Relaxed surfaces of LiNbSe2 (P63/mmc)

Miller indices refer to the conventional cell with roughly a = 3.5 Å, c = 13.4 Å. A slab's termination, or an adsorbate's site, needn't be the most stable one. Unless it was free, the lattice is the bulk crystal's, which may come from another functional.

A (0001) slab (4 Li, 4 Nb and 8 Se atoms), relaxed in r2SCAN+rVV10:
16
Lattice="3.5093 0 0 0 6.0782 0 0 0 28.257" pbc="T T F"
Li 0 0.015 7.81
Se 0 2.054 9.085
Se 1.755 5.037 9.103
Nb 0 0.023 10.76
Nb 1.755 3.014 10.751
Se 0 2.029 12.426
Se 1.755 5.062 12.407
Li 1.755 3.054 14.141
Li 0 6.063 14.116
Se 1.755 1.01 15.831
Se 0 4.056 15.85
Nb 0 0.025 17.506
Nb 1.755 3.016 17.497
Se 1.755 0.985 19.172
Se 0 4.08 19.154
Li 1.755 3.024 20.447

A (0001) slab (2 Li, 2 Nb and 4 Se atoms), relaxed in r2SCAN+rVV10 with the first 4 atoms held:
8
Lattice="3.5093 0 0 -1.7546 3.0391 0 0 0 26.5472" pbc="T T F"
Nb 0 0 10.759
Se 0 2.026 12.419
Li 0 0 14.129
Se 1.755 1.013 15.838
Li 0 0 7.549
Se 0 2.026 9.069
Nb 0 0 17.508
Se 1.755 1.013 19.131
